Relaxed structures: PdY on amorphous HfO2

The learned potential PET-MAD made the oxide and the electrode by melting and quenching. DFT then relaxed the atoms toward forces of 0.1 eV/Å.

A periodic stack of oxide and electrode (Hf42O84Pd26Y25), relaxed in r2SCAN:
177
Lattice="10.5 0 0 0 10.5 0 0 0 25.8133" pbc="T T T"
O 0.363 10.299 0.012
O 9.063 3.316 0.086
Hf 4.08 5.897 0.134
Hf 5.723 0.464 0.26
Hf 2.456 0.543 0.478
Hf 7.063 7.199 0.847
O 1.508 2.421 0.91
O 6.885 9.371 0.902
O 0.273 7.896 1.139
O 5.844 5.742 1.412
O 0.672 4.87 1.539
O 9.1 0.843 1.566
O 4.201 10.278 1.594
O 3.465 4.767 1.838
O 3.668 7.293 1.823
Hf 10.335 9.709 2.008
O 1.831 10.031 2.141
O 6.35 1.231 2.239
O 8.588 6.566 2.21
Hf 0.075 6.442 2.54
Hf 1.984 3.624 2.588
O 6.306 7.752 2.832
O 8.675 8.902 3.014
Hf 6.784 9.73 2.968
Hf 4.813 5.93 3.102
Hf 3.383 8.948 3.056
Hf 8.886 1.775 3.376
O 2.908 1.942 3.434
Hf 4.931 1.861 3.55
O 0.213 2.824 3.516
O 1.231 7.792 3.626
O 5.142 3.877 3.689
O 10.347 0.17 3.838
O 7.942 3.392 3.992
O 5.057 10.244 4.101
Hf 8.114 7.266 4.204
O 1.833 4.772 4.298
O 7.74 0.438 4.442
O 9.646 5.877 4.356
O 4.087 7.375 4.438
O 6.499 5.933 4.635
O 2.466 9.842 4.734
Hf 1.404 1.176 4.81
Hf 9.727 3.992 5.158
O 6.882 8.54 5.303
O 5.618 2.01 5.434
O 9.769 1.858 5.515
Hf 6.35 4.014 5.466
Hf 1.216 8.385 5.549
O 9.679 8.4 5.502
Hf 9.23 10.373 5.866
O 2.077 2.515 6.148
Hf 5.391 7.231 6.068
Hf 5.924 0.033 6.182
O 4.429 4.983 6.242
Hf 2.225 4.729 6.282
O 8.149 4.035 6.407
O 0.749 10.391 6.445
O 1.9 6.846 6.654
O 0.243 4.503 6.768
O 4.873 8.973 6.854
O 7.706 0.143 7.108
Y 1.771 1.494 8.189
Pd 7.133 6.643 8.337
Y 9.046 4.339 8.407
Y 4.836 4.964 8.479
Pd 4.897 1.166 8.755
Y 1.935 7 9.112
Y 5.098 8.718 9.137
Y 7.695 0.829 9.224
Pd 1.628 4.171 9.177
Pd 6.223 3.191 10.002
Pd 9.712 6.613 10.042
Pd 2.881 10.097 10.03
Pd 7.944 8.591 10.098
Pd 10.11 2.136 10.175
Y 0.141 9.823 10.7
Y 6.844 5.738 11.144
Pd 4.035 6.538 11.076
Y 3.413 3.709 11.182
Pd 1.872 1.34 11.892
Y 0.007 4.52 11.924
Pd 5.903 8.618 11.923
Y 5.392 1.096 12.013
Pd 1.299 7.073 12.005
Pd 8.01 0.018 12.066
Pd 7.982 3.107 12.083
Y 3.141 8.963 12.705
Y 9.049 7.835 12.851
Pd 5.155 3.624 13.583
Y 9.694 1.457 13.682
Pd 5.598 6.48 13.689
Y 2.758 1.897 14.417
Y 2.965 5.511 14.418
Pd 0.109 6.203 14.419
Y 7.794 4.829 14.638
Y 6.466 9.081 14.586
Pd 0.52 3.571 14.934
Pd 4.055 10.186 15.435
Y 1.218 8.712 15.779
Pd 4.249 7.632 15.901
Pd 8.832 7.74 15.913
Y 5.858 2.084 15.984
Pd 8.711 2.593 16.152
Pd 5.189 4.945 16.469
Pd 0.827 1.202 16.633
Y 8.928 10.366 16.926
Pd 2.546 3.571 17.011
Y 0 5.362 17.108
Y 6.656 7.228 17.851
Y 3.026 0.548 18.054
Y 3.22 6.599 18.199
O 5.622 1.733 18.431
Pd 0.537 8.07 18.416
Hf 4.675 3.534 18.777
O 8.645 0.441 19.007
O 0.206 4.989 19.245
O 6.503 9.168 19.262
Hf 6.737 0.589 19.702
Hf 1.627 3.614 19.655
O 5.08 7.049 19.678
O 3.275 2.143 19.849
O 3.308 4.909 19.762
O 7.791 6.723 19.75
Hf 10.414 0.316 19.936
O 0.252 2.272 20.234
O 1.976 10.316 20.24
Hf 9.704 6.388 20.345
O 5.764 4.326 20.44
O 10.157 8.845 20.73
Hf 6.727 8.009 20.927
O 7.528 1.891 21.077
O 9.085 4.437 21.21
Hf 4.471 5.837 21.218
O 5.344 0.637 21.279
Hf 1.682 8.447 21.296
Hf 3.407 0.762 21.46
Hf 7.275 3.783 21.641
O 2.716 6.756 21.627
O 1.445 3.922 21.747
O 7.473 9.801 21.693
O 10.034 0.652 21.943
O 0.285 6.576 22.081
O 8.374 7.41 22.141
O 3.377 9.328 22.187
Hf 10.257 2.763 22.28
O 5.375 7.416 22.35
Hf 9.334 9.271 22.679
O 3.821 4.716 22.763
Hf 6.893 0.946 22.946
O 2.989 1.784 23.011
O 5.857 2.778 23.136
Hf 1.818 5.484 23.069
O 0.891 8.982 23.086
O 7.381 5.057 23.202
O 8.356 2.619 23.312
O 10.309 4.447 23.589
Hf 9.149 6.234 23.684
Hf 4.336 8.506 23.856
O 8.436 0.046 24.015
Hf 4.035 3.124 24.048
O 5.554 10.187 24.135
O 0.337 2.131 24.295
O 2.942 7.009 24.443
O 9.441 8.122 24.42
Hf 7.267 3.887 24.846
O 0.588 6.225 24.799
O 2.498 4.344 24.87
Hf 1.006 8.246 24.998
O 2.806 9.476 25.07
O 5.283 4.351 25.224
Hf 9.288 1.312 25.32
O 7.043 1.767 25.325
O 5.402 7.407 25.301
O 8.027 5.847 25.419
Hf 0.519 3.919 25.483
O 4.076 1.678 25.63

A periodic stack of oxide and electrode (Hf42O84Pd26Y25), relaxed in r2SCAN:
177
Lattice="10.5 0 0 0 10.5 0 0 0 24.9783" pbc="T T T"
Hf 5.393 3.098 0.003
Hf 7.607 0.209 0.161
O 8.906 8.411 0.318
O 4.352 1.403 0.506
O 7.179 2.084 0.601
O 0.863 5.876 0.804
Hf 2.263 7.517 1.11
O 3.523 9.181 1.085
O 9.283 0.25 1.33
O 3.675 3.646 1.345
O 4.171 6.827 1.538
O 9.669 3.326 1.672
O 6.847 7.122 1.719
Hf 5.367 8.635 1.675
O 6.044 4.052 1.777
Hf 0.294 1.504 1.887
O 2.192 0.708 1.964
O 6.959 10.013 2.06
Hf 7.748 3.13 2.34
Hf 9.626 8.912 2.284
O 1.098 8.561 2.378
Hf 0.222 5.007 2.542
Hf 4.26 5.1 2.531
O 9.43 6.707 2.528
Hf 3.586 1.989 2.65
O 1.319 3.102 2.942
O 2.178 5.834 3.016
O 5.131 1.058 3.302
O 10.489 0.096 3.441
O 8.402 4.648 3.62
Hf 7.639 6.593 3.571
O 7.75 1.795 3.697
O 5.534 8.708 3.762
O 5.779 5.563 3.871
O 8.288 8.683 3.865
Hf 6.734 0.089 4.015
O 3.835 3.652 4.021
Hf 1.615 9.789 4.337
O 2.938 8.046 4.415
O 2.56 1.289 4.506
O 0.369 5.095 4.668
O 0.382 8.073 4.858
Hf 1.747 3.247 4.969
Hf 1.748 6.588 5.166
O 10.212 2.736 5.35
O 8.487 6.607 5.525
Hf 4.61 8.556 5.54
Hf 4.997 4.647 5.585
Hf 9.038 4.485 5.712
O 8.17 0.036 5.794
Hf 9.157 8.672 5.784
O 5.47 10.469 5.82
O 2.799 4.899 5.879
O 5.002 6.682 6.017
O 2.944 9.785 6.136
O 0.362 10.222 6.107
O 7.008 4.532 6.22
O 5.098 2.735 6.385
Hf 3.835 1.187 6.577
Hf 9.612 1.243 6.559
O 2.255 2.453 6.78
O 1.541 7.025 7.184
Y 6.881 6.66 7.336
Y 6.724 10.11 7.709
Y 1.576 9.197 7.8
Y 6.639 3.168 8.023
Pd 9.897 3.75 8.126
Y 2.587 4.285 8.053
Pd 8.825 8.522 8.511
Y 0.056 6.445 8.815
Pd 5.033 5.416 9.015
Pd 4.156 0.296 9.098
Pd 8.928 1.244 9.117
Pd 4.84 8.215 9.121
Pd 4.335 2.88 9.84
Pd 2.33 9.078 10.451
Y 1.866 1.551 10.583
Pd 1.388 4.45 10.601
Y 9.15 3.641 10.8
Y 9.9 9.559 10.79
Y 6.954 7.398 10.928
Y 6.494 1.121 10.951
Pd 6.322 4.402 11.075
Y 3.45 6.447 11.124
Pd 0.589 7.014 11.709
Pd 4.763 9.429 11.696
Pd 3.588 3.587 12.303
Pd 8.403 5.5 12.723
Pd 7.388 9.603 12.778
Pd 7.331 2.779 13.094
Pd 1.795 1.767 13.41
Y 2.152 9.137 13.354
Y 9.527 1.073 13.57
Y 1.393 4.836 13.656
Y 5.511 5.015 13.699
Y 4.542 1.163 13.881
Y 9.442 7.783 13.92
Pd 4.878 8.498 14.244
Pd 3.444 6.307 15.239
Y 8.702 4.348 15.338
Pd 7.072 6.888 15.27
Pd 3.6 3.515 15.396
Pd 6.337 2.487 15.632
Y 6.992 9.867 15.683
Pd 0.753 6.842 15.767
Pd 0.172 9.581 15.795
Y 1.681 1.43 16.218
Pd 9.1 1.51 16.186
Y 3.353 8.668 16.712
Pd 4.378 0.961 17.101
Y 5.623 5.125 17.142
Y 1.606 4.731 17.508
Y 8.921 7.279 17.477
O 6.865 10.059 17.867
Hf 6.997 1.672 18.098
O 1.702 2.597 18.215
O 6.423 3.664 18.632
O 4.286 8.201 18.691
O 8.764 2.525 18.758
O 4.748 5.508 19.109
O 7.559 6.413 19.126
O 2.005 6.025 19.19
O 1.217 0.331 19.3
Hf 8.389 4.496 19.299
O 10.442 4.404 19.385
Hf 5.533 9.745 19.395
Hf 3.109 1.275 19.452
Hf 0.109 2.175 19.481
O 9.833 7.706 19.588
Hf 3.603 6.876 20.034
O 6.72 0.898 20.084
Hf 5.413 4.129 20.42
Hf 0.189 9.501 20.432
O 3.977 10.376 20.46
O 3.949 2.738 20.606
Hf 0.468 6.142 20.566
O 1.758 7.995 20.74
O 9.622 0.903 20.818
O 7.389 3.455 20.864
Hf 7.931 7.383 20.947
O 6.26 8.55 20.899
O 1.206 2.437 21.137
O 8.974 5.565 21.202
O 3.823 5.115 21.408
O 8.998 9.054 21.457
Hf 7.711 1.401 21.791
O 6.3 5.602 21.76
O 1.423 5.113 21.917
O 4.079 7.58 21.957
Hf 2.658 3.406 22.242
O 0.839 9.907 22.329
O 9.123 2.79 22.678
O 0.248 7.2 22.668
Hf 7.765 4.322 22.766
Hf 2.247 8.269 22.787
O 6.659 0.151 22.905
Hf 5.505 9.024 22.931
Hf 0.31 1.62 22.988
O 6.459 2.768 23.05
O 7.888 7.718 23.059
O 2.53 1.566 23.159
Hf 4.632 5.831 23.172
Hf 9.717 8.858 23.438
O 3.647 9.623 23.419
O 9.102 0.324 23.578
O 0.978 3.526 23.688
O 4.026 3.968 23.696
Hf 0.565 5.436 23.846
O 2.671 6.589 23.991
O 9.008 5.433 24.132
O 5.597 7.313 24.085
O 6.434 5.004 24.313
O 1.276 8.778 24.591
Hf 7.496 6.773 24.798
Hf 2.751 0.354 24.864
O 0.811 1.18 24.938
O 6.089 9.414 24.905

A periodic stack of oxide and electrode (Hf42O84Pd26Y25), relaxed in r2SCAN:
177
Lattice="10.5 0 0 0 10.5 0 0 0 24.7762" pbc="T T T"
Hf 8.483 7.418 0.063
Hf 1.091 4.131 0.597
O 0.196 2.352 0.742
Hf 6.136 9.884 0.791
O 8.23 3.373 0.885
O 7.197 6.04 0.973
O 4.899 2.921 1.106
O 9.815 6.262 1.087
O 4.082 0.25 1.334
O 4.427 6.258 1.292
O 9.827 9.019 1.29
Hf 0.33 0.461 1.365
O 1.787 5.863 1.472
O 1.865 9.305 1.529
Hf 6.793 2.301 1.726
O 7.405 8.409 1.657
O 2.56 3.627 1.836
Hf 0.786 7.557 1.899
O 7.547 0.369 1.996
Hf 8.504 4.869 2.148
Hf 6.035 6.982 2.353
O 5.088 8.803 2.468
O 1.875 0.959 2.629
Hf 3.666 2.111 2.678
Hf 3.214 5.388 2.921
O 10.259 4.326 3.013
Hf 3.245 9.54 3.037
O 6.981 3.852 3.089
Hf 8.655 9.369 3.08
O 5.643 1.578 3.238
O 9.975 0.356 3.333
O 2.495 7.507 3.268
O 7.644 6.275 3.601
O 10.239 7.786 3.628
O 4.97 6.105 3.772
O 4.155 3.674 3.955
O 3.679 0.63 4.29
O 1.8 2.744 4.554
O 2.084 5.346 4.644
Hf 0.987 0.905 4.659
O 1.869 9.494 4.699
Hf 6.264 4.844 4.795
O 7.884 8.716 4.78
Hf 0.193 4.194 4.973
Hf 5.511 1.27 5.217
Hf 1.474 7.48 5.19
O 8.557 4.484 5.37
Hf 8.637 6.876 5.44
O 7.534 0.951 5.505
O 10.095 2.209 5.676
O 0.002 6.118 5.71
O 6.269 3.114 5.872
Hf 3.124 3.699 5.895
O 4.576 5.063 6.063
O 6.724 6.42 6.12
O 5.357 10.051 6.238
O 3.246 7.675 6.275
Hf 8.187 2.669 6.365
O 4.026 2.014 6.588
Y 3.216 9.924 6.842
O 1.364 3.904 6.912
Y 7.489 9.716 6.891
Hf 4.849 6.706 7.11
Pd 10.286 8.92 7.107
Y 0.596 1.802 7.877
Y 5.084 2.379 8.561
Pd 8.024 1.956 8.845
Pd 9.103 4.441 8.813
Y 1.232 5.223 8.751
Pd 1.596 8.56 9.056
Pd 4.049 5.014 9.164
Pd 6.215 8.013 9.163
Pd 9.573 10.401 9.537
Y 9.225 7.625 9.65
Pd 3.936 10.421 9.753
Pd 2.579 2.83 10.007
Y 6.73 5.322 10.048
Pd 10.449 2.664 10.425
Y 3.778 7.506 10.557
Y 6.869 10.322 10.713
Pd 6.912 2.761 11.195
Y 1.457 10.294 11.245
Pd 0.967 7.005 11.339
Pd 9.235 4.892 11.578
Pd 4.612 4.907 11.943
Y 4.229 1.968 12.017
Pd 6.944 7.332 12.158
Pd 9.299 9.307 12.218
Pd 4.764 9.442 12.449
Y 1.687 4.446 12.57
Y 9.24 1.872 12.729
Y 9.661 6.752 13.588
Pd 6.328 1.528 13.695
Pd 1.666 1.755 13.688
Y 6.994 4.42 13.712
Pd 1.925 8.029 13.763
Y 4.477 6.89 14.025
Y 7.201 9.489 14.284
Pd 4.227 3.477 14.486
Pd 10.119 3.919 14.665
Y 0.251 10.051 14.686
Y 3.715 10.288 14.86
Pd 7.2 6.965 15.346
Pd 2.096 5.145 15.437
Pd 8.665 1.372 15.506
Y 5.874 1.968 16.529
Y 2.264 2.607 16.58
Pd 5.108 8.288 16.642
Y 2.154 7.459 16.798
Y 5.051 5.306 16.993
Y 9.127 5.801 17.084
Y 8.649 9.728 17.608
O 4.171 3.273 17.757
O 0.614 6.204 18.239
O 7.099 5.514 18.293
O 0.259 9.588 18.432
O 9.504 4.136 18.611
O 8.837 7.648 18.64
O 1.21 2.358 18.711
O 6.563 2.472 18.662
Hf 4.327 9.667 18.805
O 6.62 9.609 18.983
O 8.9 0.767 19.142
Hf 0.953 4.321 19.124
Hf 6.759 7.461 19.086
O 2.426 7.863 19.149
Hf 0.237 7.846 19.447
Hf 7.723 3.947 19.473
O 2.568 0.027 19.616
Hf 4.512 3.17 19.734
Hf 0.51 0.657 19.827
Hf 7.077 0.884 20.014
O 4.914 1.142 20.04
O 2.958 4.746 20.032
Hf 3.858 6.82 20.023
O 5.819 4.387 20.517
O 5.822 6.926 20.846
O 7.686 2.563 21.042
O 8.26 5.244 20.954
O 4.634 9.285 21.022
O 0.689 3.971 21.13
O 0.358 6.586 21.119
O 0.219 9.15 21.102
O 7.829 8.436 21.274
Hf 3.388 0.527 21.451
O 1.556 1.343 21.543
O 9.689 0.914 21.607
O 3.768 2.831 21.697
O 7.047 0.257 22.013
Hf 2.475 4.455 22.143
O 3.031 6.524 22.09
Hf 6.636 5.317 22.201
Hf 6.074 8.617 22.249
Hf 9.838 5.148 22.284
Hf 9.034 9.629 22.405
Hf 1.308 7.813 22.537
O 2.525 9.411 22.473
Hf 7.811 1.977 23.047
O 9.451 3.297 23.087
Hf 0.384 1.767 23.162
O 6.361 3.524 23.184
O 8.303 5.992 23.334
O 5.767 6.782 23.274
O 3.93 0.882 23.449
O 0.969 5.435 23.497
O 10.018 8.155 23.478
O 1.947 3.107 23.737
O 3.954 4.687 23.676
Hf 4.633 2.718 23.911
O 7.415 9.009 23.926
O 9.161 0.691 23.952
Hf 3.987 6.65 24.182
O 4.813 8.819 24.244
O 1.235 0.311 24.312
O 2.29 7.782 24.386
Hf 2.98 9.819 24.489
O 6.381 1.291 24.568

A periodic stack of oxide and electrode (Hf42O84Pd26Y25), relaxed in r2SCAN:
177
Lattice="10.5 0 0 0 10.5 0 0 0 25.4932" pbc="T T T"
O 9.071 0.508 0.079
O 8.572 8.539 0.071
O 4.353 0.588 0.324
Hf 5.204 4.623 0.266
Hf 3.108 7.214 0.496
O 0.849 1.593 0.646
Hf 7.021 7.271 0.647
Hf 2.804 1.904 0.77
O 8.496 3.038 1.011
O 8.885 6.129 0.962
O 6.768 10.433 1.098
O 5.105 7.957 1.166
O 1.358 6.407 1.272
O 0.296 9.555 1.52
O 3.827 5.632 1.616
O 6.506 5.508 1.749
Hf 6.827 1.99 1.825
O 2.805 8.816 1.751
Hf 8.789 9.719 1.929
Hf 4.708 9.84 1.931
O 5.066 3.217 1.997
Hf 8.691 4.669 2.3
O 2.311 3.077 2.525
O 7.676 8.106 2.519
O 3.036 0.695 2.595
O 0.019 4.019 2.707
Hf 2.062 5.118 2.734
O 8.373 0.945 2.86
O 5.597 1.031 3.234
Hf 1.471 9.87 3.16
O 7.339 3.461 3.299
Hf 5.101 5.124 3.331
Hf 3.925 2.464 3.772
O 4.765 9.188 3.845
O 9.912 9.39 3.792
O 8.699 5.79 4.05
O 3.329 6.122 4.124
O 0.717 1.048 4.159
Hf 0.637 3.036 4.441
Hf 7.695 7.602 4.437
O 0.98 5.288 4.554
O 5.877 6.757 4.585
Hf 9.027 0.549 4.804
O 5.317 3.744 4.816
O 2.023 8.735 4.806
O 7.507 9.536 4.849
O 9.249 2.656 4.993
Hf 4.044 7.749 5.088
Hf 5.686 10.486 5.199
O 2.568 3.242 5.298
Hf 7.245 3.275 5.338
O 4.117 1.169 5.462
O 7.188 1.345 5.665
Hf 9.773 5.621 5.842
O 9.226 7.575 5.879
Hf 0.514 8.669 6.237
Hf 2.346 5.162 6.264
O 5.044 8.984 6.409
O 0.423 3.995 6.511
O 7.996 4.758 6.512
O 9.822 10.29 6.507
O 0.891 6.64 6.816
O 3.648 6.655 6.781
Y 3.33 1.86 7.347
Y 4.446 8.129 8.362
Y 9.482 0.219 8.642
Y 0.363 3.58 8.65
Y 7.161 4.748 8.571
Pd 1.865 9.648 8.601
Pd 5.797 2.235 8.955
Y 1.002 7.021 9.13
Pd 6.731 9.949 9.744
Pd 1.646 1.595 9.944
Pd 8.545 2.785 10.007
Pd 6.583 7.075 9.982
Y 3.594 4.127 10.172
Pd 9.025 8.401 10.183
Pd 9.546 5.566 10.363
Y 4.213 0.442 10.669
Pd 3.052 7.918 10.844
Y 0.67 9.685 11.613
Pd 5.574 2.753 11.744
Y 7.812 1.045 11.97
Pd 4.786 6.228 12.037
Y 0.179 3.006 12.128
Y 7.471 4.893 12.101
Y 6.937 8.285 12.528
Pd 2.809 2.222 12.595
Y 1.588 6.19 12.602
Pd 9.556 7.32 12.7
Pd 3.103 9.715 12.986
Pd 9.366 9.962 13.83
Y 4.505 4.209 14.048
Y 5.026 0.855 14.157
Pd 7.045 2.991 14.222
Pd 9.379 4.995 14.177
Pd 1.157 8.315 14.5
Pd 9.656 2.35 14.616
Y 4.076 7.575 14.577
Pd 6.618 6.161 14.898
Y 1.404 0.656 14.991
Pd 6.493 9.123 15.413
Y 9.062 7.485 15.571
Y 1.279 4.313 15.699
Pd 3.449 2.402 16.036
Y 8.209 0.74 16.175
Pd 3.708 9.796 16.212
Pd 3.757 5.687 16.666
Y 7.829 4.177 16.772
Y 1.857 7.822 17.36
Pd 10.207 5.445 17.573
O 7.148 1.922 17.665
Pd 10.435 2.485 17.667
Y 5.524 7.818 17.827
Y 5.067 1.093 17.953
O 0.429 8.902 18.768
O 7.513 4.382 19.037
Hf 10.351 0.257 19.102
O 3.314 8.131 19.27
O 5.765 9.506 19.517
O 5.578 2.526 19.609
Hf 7.661 2.486 19.56
O 1.409 6.074 19.574
O 5.534 6.306 19.564
O 3.582 0.79 19.654
O 3.091 4.164 19.791
Hf 3.523 6.099 19.783
Hf 10.222 7.249 19.84
O 8.166 7.751 19.903
O 8.505 0.319 19.966
Hf 0.868 3.995 20.042
Hf 7.336 5.827 20.463
Hf 3.89 9.566 20.503
Hf 3.943 2.577 20.731
O 9.417 5.544 20.681
O 9.55 2.96 20.929
O 0.351 0.501 21.02
Hf 7.091 9.076 21.02
O 1.911 2.497 21.054
O 7.137 1.791 21.504
O 0.449 7.89 21.506
O 3.539 6.737 21.85
Hf 9.101 1.166 21.912
O 6.661 7.23 21.876
O 7.333 4.533 22.069
O 1.001 4.729 22.066
O 5.2 9.253 22.09
O 2.526 9.562 22.089
O 3.851 1.178 22.359
Hf 1.732 1.088 22.474
O 4.518 3.687 22.46
Hf 9.484 4.623 22.605
O 8.151 9.897 22.581
Hf 1.895 7.714 22.765
Hf 6.434 2.903 23.065
Hf 5.247 7.161 23.323
O 9.318 6.412 23.398
O 10.406 0.775 23.505
O 8.636 2.675 23.456
Hf 2.631 4.375 23.474
O 1.552 2.717 23.719
O 6.129 0.875 23.81
Hf 4.334 10.304 23.802
O 1.753 6.132 24.178
O 3.602 8.296 24.19
O 4.112 5.747 24.39
O 0.762 8.352 24.429
O 6.151 8.655 24.438
O 2.358 0.299 24.467
Hf 7.508 10.092 24.527
O 10.245 4.449 24.705
O 6.455 6.053 24.652
Hf 9.869 2.551 25.124
O 6.292 3.127 25.07
Hf 10.315 6.514 25.073
Hf 0.533 10.189 25.127
O 3.398 3.54 25.288

A periodic stack of oxide and electrode (Hf42O84Pd26Y25), relaxed in r2SCAN:
177
Lattice="10.5 0 0 0 10.5 0 0 0 25.6152" pbc="T T T"
Hf 6.006 4.093 0.023
Hf 0.115 9.039 0.239
Hf 7.771 1.296 0.372
Hf 1.9 1.609 0.381
O 7.95 5.223 0.685
O 9.4 2.414 0.966
O 9.036 10.228 1.023
O 1.326 10.383 1.173
O 1.553 8.01 1.273
O 6.424 2.518 1.428
O 9.569 7.675 1.444
O 6.523 10.305 1.45
O 6.988 7.473 1.46
O 10.335 4.75 1.665
O 2.429 5.562 1.686
O 4.086 9.365 1.726
O 5.499 4.745 2.125
O 1.383 2.396 2.204
Hf 0.711 6.471 2.296
Hf 8.13 8.98 2.29
Hf 7.146 5.722 2.545
Hf 2.304 9.24 2.732
Hf 9.944 3.131 2.809
O 3.927 1.367 2.937
Hf 5.331 2.923 3.222
Hf 5.23 10.246 3.231
O 8.342 4.336 3.449
O 1.34 0.157 3.754
O 1.635 7.707 3.824
O 6.702 9.073 3.804
O 6.297 1.29 4.048
Hf 2.221 2.116 4.009
O 10.233 6.203 4.047
O 9.297 9.132 3.967
O 9.132 1.681 4.11
O 3.67 3.52 4.252
O 7.445 6.682 4.298
O 0.695 3.49 4.376
O 3.889 9.256 4.403
Hf 10.212 0.161 5.011
O 6.14 3.631 5.007
Hf 8.842 5.482 5.236
O 4.596 6.32 5.3
Hf 7.547 2.064 5.502
Hf 7.681 8.546 5.495
Hf 0.641 7.364 5.615
O 1.353 1.501 5.832
Hf 4.455 4.53 5.942
O 8.783 3.662 6.131
Hf 4.129 8.063 6.096
O 8.196 10.485 6.077
O 9.065 7.321 6.229
O 0.517 9.306 6.258
O 0.244 5.438 6.445
Hf 0.574 3.373 6.492
O 2.54 4.008 6.621
O 2.358 7.187 6.581
O 6.137 8.25 6.702
O 6.904 2.061 7.388
Y 1.651 0.102 7.702
Y 2.14 5.48 8.245
Pd 4.302 10.089 8.233
Y 7.999 3.888 8.31
Y 8.182 0.483 8.442
Pd 5.253 5.104 8.587
Pd 10.388 2.241 8.781
Y 4.927 2.324 8.84
Y 6.199 7.784 8.98
Pd 3.17 7.843 9.135
Pd 10.373 4.763 9.896
Pd 2.363 1.546 10.069
Pd 0.051 10.331 10.084
Pd 5.962 0.091 10.354
Y 0.277 7.612 10.546
Pd 7.69 2.371 10.713
Pd 2.502 3.942 11.06
Y 4.101 6.069 11.147
Y 3.271 9.697 11.174
Y 7.933 5.169 11.645
Y 0.03 2.401 11.812
Pd 6.596 7.695 12.085
Y 7.938 10.236 12.163
Y 5.248 2.257 12.493
Pd 0.383 5.39 12.501
Pd 0.323 9.921 12.708
Pd 2.562 1.459 12.932
Pd 2.199 7.49 12.921
Pd 7.975 2.862 13.46
Pd 4.795 9.858 13.593
Y 9.715 7.645 13.88
Y 2.598 4.115 13.956
Pd 7.359 5.909 14.365
Y 4.719 7.076 14.411
Pd 6.615 1 14.768
Pd 7.174 8.755 14.802
Y 2.162 9.693 14.795
Y 9.712 4.311 14.904
Y 9.317 0.521 15.318
Pd 1.135 1.907 15.415
Pd 3.981 1.963 15.358
Pd 1.364 6.226 15.355
Y 6.215 3.799 15.952
Pd 0.247 8.607 16.534
Pd 3.725 4.926 16.559
Y 5.227 10.014 16.628
Pd 5.495 6.986 16.976
Y 8.289 7.23 16.983
Y 1.521 3.492 17.526
Y 2.582 7.357 17.655
Hf 1.511 0.052 18.105
O 4.927 0.113 18.704
O 2.245 1.819 18.849
O 10.28 4.299 19.045
O 8.755 7.625 19.151
O 2.544 9.157 19.193
O 8.022 2.111 19.449
O 1.441 6.629 19.431
O 0.002 10.119 19.435
Hf 8.388 4.083 19.477
Y 5.012 5.29 19.46
O 7.25 9.962 19.555
O 5.024 3.019 19.825
O 5.288 7.721 19.753
Hf 6.064 1.283 19.881
Hf 0.083 8.037 19.94
Hf 8.908 0.399 20.331
O 7.111 5.661 20.301
Hf 4.233 9.354 20.287
Hf 7.197 7.998 20.423
Hf 3.137 2.323 20.587
O 3.097 4.61 20.605
Hf 0.963 5.057 20.61
O 1.175 3.076 21.027
O 4.497 0.809 21.088
O 9.971 6.332 21.228
O 8.366 3.863 21.542
O 8.688 9.183 21.502
O 2.037 0.614 21.684
O 7.228 0.941 21.743
O 0.741 8.43 21.829
O 9.77 1.339 21.875
O 5.036 5.881 21.947
O 3.411 8.33 21.855
O 5.838 9.18 21.904
Hf 7.094 5.263 22.379
O 7.183 7.317 22.464
O 1.511 5.495 22.601
Hf 0.932 2.064 22.745
O 3.139 2.85 22.708
Hf 3.46 4.893 22.673
O 6.123 3.409 22.849
Hf 8.188 2.349 22.923
Hf 2.096 9.502 22.915
Hf 7.504 9.649 23.113
Hf 10.473 6.914 23.191
Hf 4.932 7.663 23.152
O 9.983 3.162 23.619
O 8.771 5.653 23.799
Hf 4.821 2.185 23.928
O 8.513 0.628 24.146
O 3.459 6.433 24.08
O 1.281 0.664 24.247
O 1.073 8.362 24.247
O 3.781 9.181 24.178
O 9.003 8.308 24.304
O 6.087 0.651 24.39
O 6.178 5.841 24.359
O 6.281 8.544 24.61
O 7.768 3.151 24.824
O 4.041 4.049 24.797
O 0.463 5.92 25.03
Hf 7.666 6.968 25.128
O 1.399 3.435 25.241
Hf 9.664 4.211 25.338
Hf 2.356 5.257 25.44
O 3.807 1.218 25.535
Hf 4.935 9.931 25.586
